Relaxed structures: Cmcm LaRh(111) on I-42d CdSnAs2(110)

3 cells of LaRh(111) on 2 of CdSnAs2(110), with [11-2] along [1-11]; the film is strained by +1.5% and +0.7% in the plane and −0.9% along its normal. The learned potential PET-MAD placed the film on the substrate, for up to three pairs of terminations. DFT then relaxed up to 6 Å on each side of the interface, with the rest of the substrate held and the rest of the film rigid, and the same atoms of each slab alone.

The interface (44 As, 22 Cd, 30 La, 30 Rh and 22 Sn atoms), relaxed in r2SCAN+rVV10:
148
Lattice="7.3937 0 0 2.7411 14.0365 0 0 0 50.4" pbc="T T F"
As 2.459 6.305 7.523
As 7.526 13.323 7.523
As 7.243 2.714 7.793
As 4.917 9.732 7.793
Sn 6.97 0.182 8.383
Cd 2.219 3.846 8.379
Sn 4.644 7.2 8.383
Cd 7.287 10.865 8.379
Cd 1.462 6.981 9.912
Cd 6.529 13.999 9.912
Sn 6.2 3.55 10.042
Sn 3.874 10.568 10.042
As 3.746 2.615 10.114
As 6.321 6.177 10.074
As 8.813 9.633 10.114
As 3.995 13.195 10.074
As 7.421 2.658 12.212
Sn 2.511 3.5 12.241
As 2.559 6.132 12.214
As 5.094 9.677 12.212
Sn 7.579 10.518 12.241
As 7.626 13.15 12.214
Cd 7.38 0.013 12.26
Cd 5.054 7.031 12.26
Sn 3.697 0 14.391
As 3.737 2.616 14.372
Cd 6.231 3.509 14.391
As 6.294 6.157 14.411
Sn 1.371 7.018 14.391
As 8.805 9.634 14.372
Cd 3.904 10.527 14.391
As 3.968 13.175 14.411
As 2.597 6.157 16.536
As 7.664 13.175 16.536
Sn 0 0 16.555
As 7.434 2.616 16.575
Cd 2.534 3.509 16.555
Sn 5.067 7.018 16.555
As 5.108 9.634 16.575
Cd 7.601 10.527 16.555
Cd 3.697 0 18.72
As 3.76 2.648 18.739
Sn 6.231 3.509 18.72
As 6.271 6.125 18.7
Cd 1.371 7.018 18.72
As 8.828 9.666 18.739
Sn 3.904 10.527 18.72
As 3.945 13.143 18.7
Cd 0 0 20.884
As 7.457 2.648 20.864
Sn 2.534 3.509 20.884
As 2.574 6.125 20.903
Cd 5.067 7.018 20.884
As 5.131 9.666 20.864
Sn 7.601 10.527 20.884
As 7.642 13.143 20.903
Sn 3.697 0 23.048
As 3.737 2.616 23.028
Cd 6.231 3.509 23.048
Sn 1.371 7.018 23.048
As 8.805 9.634 23.028
Cd 3.904 10.527 23.048
As 6.294 6.157 23.067
As 3.968 13.175 23.067
Cd 7.463 10.687 25.044
As 2.698 6.053 25.111
Sn 5.126 7.043 25.174
As 5.084 9.645 25.199
Sn 10.107 13.996 25.237
As 7.412 2.585 25.267
Cd 2.545 3.401 25.311
As 7.571 13.301 25.277
As 8.907 9.689 26.97
As 6.426 6.063 27.241
Cd 1.498 7.075 27.186
Sn 6.13 3.402 27.414
As 3.867 13.027 27.389
Cd 3.581 0.047 27.536
Sn 4.034 10.329 27.513
As 3.592 2.791 27.758
Cd 5.084 7.698 28.772
Sn 8.489 10.305 29.4
As 2.708 6.964 29.574
As 7.3 2.752 29.665
As 7.088 12.699 29.698
Cd 2.775 13.664 29.718
Sn 3.577 4.357 29.959
As 6.633 8.762 30.639
La 7.801 5.673 31.076
La 4.146 10.525 31.132
La 4.825 1.219 31.221
Rh 5.173 12.899 31.296
Rh 5.825 3.866 31.364
Rh 1.891 8.489 31.402
La 1.16 1.797 32.187
La 4.294 6.596 32.227
La 7.906 11.345 32.329
Rh 3.182 3.599 32.428
Rh 2.675 13.33 32.436
Rh 6.891 8.086 32.904
Rh 3.121 11.106 34.12
Rh 3.708 1.556 34.161
Rh 6.855 5.924 34.239
La 5.772 3.597 34.285
La 1.836 8.425 34.289
La 5.177 13.034 34.271
La 2.028 4.529 34.86
La 5.456 9.246 34.889
La 8.905 13.927 34.894
Rh 4.186 6.501 34.996
Rh 0.916 1.829 35.091
Rh 7.684 11.203 35.059
Rh 4.717 4.359 36.88
Rh 8.095 9.038 36.88
Rh 4.08 13.717 36.88
La 3.456 1.762 37.023
La 6.834 6.441 37.023
La 2.819 11.12 37.023
La 7.216 2.48 37.625
La 3.2 7.158 37.625
La 6.579 11.837 37.625
Rh 1.936 4.554 37.766
Rh 5.314 9.233 37.766
Rh 8.693 13.912 37.766
Rh 2.319 2.247 39.577
Rh 5.697 6.925 39.577
Rh 9.076 11.604 39.577
La 4.435 4.275 39.719
La 7.813 8.954 39.719
La 3.798 13.633 39.719
La 4.801 0.363 40.165
La 8.18 5.042 40.165
La 4.164 9.72 40.165
Rh 6.833 2.395 40.497
Rh 2.817 7.074 40.497
Rh 6.196 11.752 40.497
Rh 3.079 4.516 42.132
Rh 6.458 9.195 42.132
Rh 9.836 13.874 42.132
La 1.786 2 42.377
La 5.165 6.679 42.377
La 8.543 11.358 42.377
Rh 7.39 4.431 42.703
Rh 3.374 9.11 42.703
Rh 6.752 13.789 42.703
La 5.51 2.731 42.989
La 1.495 7.41 42.989
La 4.873 12.089 42.989

The strained slab of Cmcm LaRh(111) alone (30 La and 30 Rh atoms), relaxed in r2SCAN+rVV10:
60
Lattice="7.3937 0 0 2.7411 14.0365 0 0 0 25.6" pbc="T T F"
La 4.934 1.093 6.979
La 8.314 5.77 6.981
La 4.303 10.45 6.978
Rh 6.318 4.049 7.266
Rh 2.312 8.733 7.267
Rh 5.687 13.411 7.264
La 1.227 1.901 7.685
La 4.608 6.58 7.685
La 7.99 11.259 7.684
Rh 3.373 3.985 7.839
Rh 6.758 8.664 7.839
Rh 2.742 13.341 7.839
Rh 3.732 1.529 9.441
Rh 7.112 6.209 9.44
Rh 3.099 10.886 9.44
La 5.81 3.612 9.857
La 1.795 8.291 9.858
La 5.175 12.97 9.857
La 2.158 4.431 10.292
La 5.537 9.111 10.291
La 8.916 13.789 10.291
Rh 0.936 1.759 10.53
Rh 4.315 6.438 10.53
Rh 7.694 11.117 10.53
Rh 4.687 4.255 12.371
Rh 8.065 8.934 12.371
Rh 4.05 13.613 12.371
La 3.426 1.658 12.514
La 6.804 6.336 12.514
La 2.789 11.015 12.514
La 7.186 2.375 13.116
La 3.171 7.054 13.116
La 6.549 11.733 13.116
Rh 1.907 4.45 13.257
Rh 5.285 9.129 13.257
Rh 8.663 13.807 13.257
Rh 2.289 2.142 15.068
Rh 5.668 6.821 15.068
Rh 9.046 11.5 15.068
La 4.406 4.171 15.21
La 7.784 8.849 15.21
La 3.768 13.528 15.21
La 4.772 0.258 15.655
La 8.15 4.937 15.655
La 4.135 9.616 15.655
Rh 6.803 2.29 15.988
Rh 2.788 6.969 15.988
Rh 6.166 11.648 15.988
Rh 3.05 4.412 17.622
Rh 6.428 9.091 17.622
Rh 9.806 13.77 17.622
La 1.757 1.896 17.868
La 5.135 6.574 17.868
La 8.513 11.253 17.868
Rh 7.36 4.327 18.194
Rh 3.345 9.005 18.194
Rh 6.723 13.684 18.194
La 5.48 2.627 18.48
La 1.465 7.306 18.48
La 4.843 11.984 18.48
